Relaxed point defects in RbCuSiS3 (C2/c)

Each is one defect in a periodic cell, named by the atoms that it adds and removes. Nearby atoms may have rearranged, and its site needn't be the most stable one. Unless it was free, the lattice is the bulk crystal's, which may come from another functional.

P in place of one S atom (Cu16PRb16S47Si16, charge -1), loosely relaxed in r2SCAN+rVV10:
96
Lattice="10.3626 0 -0.0005 0 10.3626 0 -2.592 0 19.8617" pbc="T T T"
S 5.861 1.929 1.242
S 3.219 4.569 1.23
S 0.671 7.108 1.244
S 8.4 9.743 1.232
Rb 0.626 1.96 1.622
Rb 8.444 4.503 1.621
Rb 5.794 7.151 1.607
Rb 3.252 9.696 1.633
Si 4.537 3.25 2.546
Si 7.13 0.649 2.637
Si 1.944 5.835 2.638
Si 9.713 8.426 2.559
S 3.252 1.968 3.531
S 5.821 4.536 3.534
S 8.412 7.13 3.511
S 0.633 9.702 3.556
S 8.405 1.918 3.677
S 0.669 4.553 3.66
S 3.212 7.111 3.677
S 5.843 9.742 3.658
Cu 4.543 0.755 4.95
Cu 7.045 3.251 4.947
Cu 9.691 5.912 4.934
Cu 7.194 8.411 4.941
Cu -0.643 0.568 4.995
Cu 2.036 3.255 4.955
Cu 4.534 5.753 4.956
Cu 1.863 8.427 4.996
S 0.695 1.936 6.225
S 8.396 4.552 6.235
S 5.844 7.102 6.239
S 3.235 9.765 6.22
S 0.608 7.115 6.35
S 5.835 1.964 6.369
S 3.255 4.537 6.375
S 8.412 9.678 6.353
Si 1.883 0.585 7.334
Si 7.137 5.842 7.294
Si 4.525 3.228 7.376
Si -0.583 8.483 7.412
Rb 8.488 1.924 8.319
Rb 0.624 4.509 8.308
Rb 3.217 7.191 8.318
Rb 5.803 9.694 8.308
S 3.245 1.946 8.667
S 5.855 4.555 8.661
S 8.376 7.078 8.664
P 0.674 9.738 8.774
S 7.089 0.623 11.2
S -0.631 3.267 11.209
S 1.918 5.795 11.2
S 4.562 8.437 11.21
Rb 1.986 0.686 11.534
Rb 4.513 3.216 11.492
Rb 7.142 5.843 11.509
Rb -0.689 8.377 11.505
Si 8.416 1.936 12.487
Si 3.233 7.119 12.488
Si 0.646 4.531 12.574
Si 5.829 9.711 12.575
S -0.658 0.646 13.482
S 7.122 3.223 13.483
S 4.525 5.825 13.478
S 1.942 8.402 13.488
S 4.552 0.622 13.628
S 1.923 3.255 13.624
S -0.632 5.804 13.625
S 7.106 8.433 13.622
Cu 0.567 1.928 14.888
Cu 5.912 1.931 14.901
Cu 8.416 4.436 14.888
Cu 3.241 4.61 14.894
Cu 0.728 7.109 14.903
Cu 5.748 7.108 14.885
Cu 3.237 9.616 14.893
Cu -1.941 9.79 14.895
S 1.925 0.621 16.182
S 4.556 3.255 16.187
S 7.106 5.801 16.181
S -0.626 8.436 16.188
S 7.138 0.649 16.318
S -0.653 3.221 16.309
S 1.957 5.83 16.319
S 4.53 8.4 16.31
Si 5.83 4.532 17.225
Si 0.648 9.714 17.225
Si -1.937 1.938 17.303
Si 3.244 7.119 17.304
Rb 4.512 0.664 18.254
Rb 1.963 3.213 18.27
Rb -0.67 5.846 18.255
Rb 7.145 8.395 18.27
S -0.62 0.626 18.619
S 7.108 3.258 18.607
S 4.56 5.804 18.619
S 1.925 8.441 18.608

P in place of one S atom (Cu16PRb16S47Si16, charge +1), loosely relaxed in r2SCAN+rVV10:
96
Lattice="10.3626 0 -0.0005 0 10.3626 0 -2.592 0 19.8617" pbc="T T T"
S 3.251 4.569 1.235
S 5.877 1.917 1.268
S 0.684 7.135 1.257
S 8.398 9.715 1.273
Rb 0.631 1.949 1.566
Rb 8.45 4.52 1.587
Rb 5.848 7.163 1.568
Rb 3.278 9.705 1.584
Si 7.131 0.644 2.641
Si 4.552 3.255 2.558
Si 1.979 5.839 2.613
Si 9.75 8.433 2.569
S 3.268 1.953 3.534
S 5.841 4.551 3.544
S 0.692 4.547 3.615
S 8.5 7.144 3.619
S 0.663 9.705 3.591
S 8.401 1.903 3.701
S 3.245 7.118 3.669
S 5.851 9.766 3.736
Cu 7.01 3.222 4.94
Cu 2.085 3.306 4.916
Cu 7.134 8.351 4.867
Cu 9.708 0.568 4.981
Cu 4.48 0.724 5.005
Cu -0.605 5.835 4.965
Cu 4.626 5.843 4.977
Cu 1.879 8.393 4.983
S 0.661 2.018 6.128
S 8.399 4.506 6.209
S 3.298 4.576 6.326
S 5.93 7.171 6.323
S 3.182 9.714 6.293
S 5.812 1.938 6.374
S 0.774 6.957 6.378
S 8.826 9.775 6.726
Si 1.867 0.691 7.21
Si 4.506 3.229 7.338
Si 7.125 5.739 7.288
Si -0.54 8.047 7.497
Rb 0.697 4.397 8.372
Rb 3.336 7.093 8.399
Rb 5.823 9.739 8.372
P 0.111 9.989 8.409
Rb 8.26 2.196 8.465
S 3.14 1.923 8.615
S 5.799 4.553 8.66
S 8.433 6.88 8.706
S 7.084 0.625 11.209
S -0.636 3.265 11.218
S 1.896 5.817 11.188
S 4.541 8.452 11.197
Rb 1.93 0.678 11.523
Rb 4.491 3.205 11.53
Rb -0.716 8.397 11.534
Rb 7.122 5.834 11.589
Si 8.41 1.939 12.51
Si 3.218 7.127 12.49
Si 0.635 4.538 12.584
Si 5.81 9.72 12.587
S -0.661 0.642 13.484
S 7.11 3.219 13.491
S 4.504 5.832 13.475
S 1.921 8.417 13.465
S 4.524 0.633 13.614
S 1.919 3.255 13.609
S -0.642 5.814 13.62
S 7.089 8.438 13.62
Cu 0.564 1.932 14.882
Cu 5.892 1.925 14.898
Cu 8.413 4.436 14.883
Cu 3.23 4.609 14.891
Cu 0.728 7.118 14.889
Cu 5.733 7.109 14.883
Cu 3.219 9.617 14.878
Cu 8.412 9.79 14.892
S 1.922 0.624 16.168
S 4.546 3.256 16.173
S 7.101 5.804 16.161
S -0.631 8.435 16.171
S 7.128 0.65 16.306
S -0.654 3.224 16.298
S 1.947 5.833 16.304
S 4.518 8.409 16.293
Si 5.828 4.531 17.205
Si 0.644 9.713 17.206
Si -1.943 1.94 17.285
Si 3.235 7.122 17.285
Rb 4.508 0.665 18.234
Rb 1.966 3.209 18.243
Rb -0.678 5.849 18.229
Rb 7.14 8.39 18.237
S -0.626 0.624 18.601
S 7.102 3.26 18.594
S 4.557 5.806 18.598
S 1.919 8.442 18.596
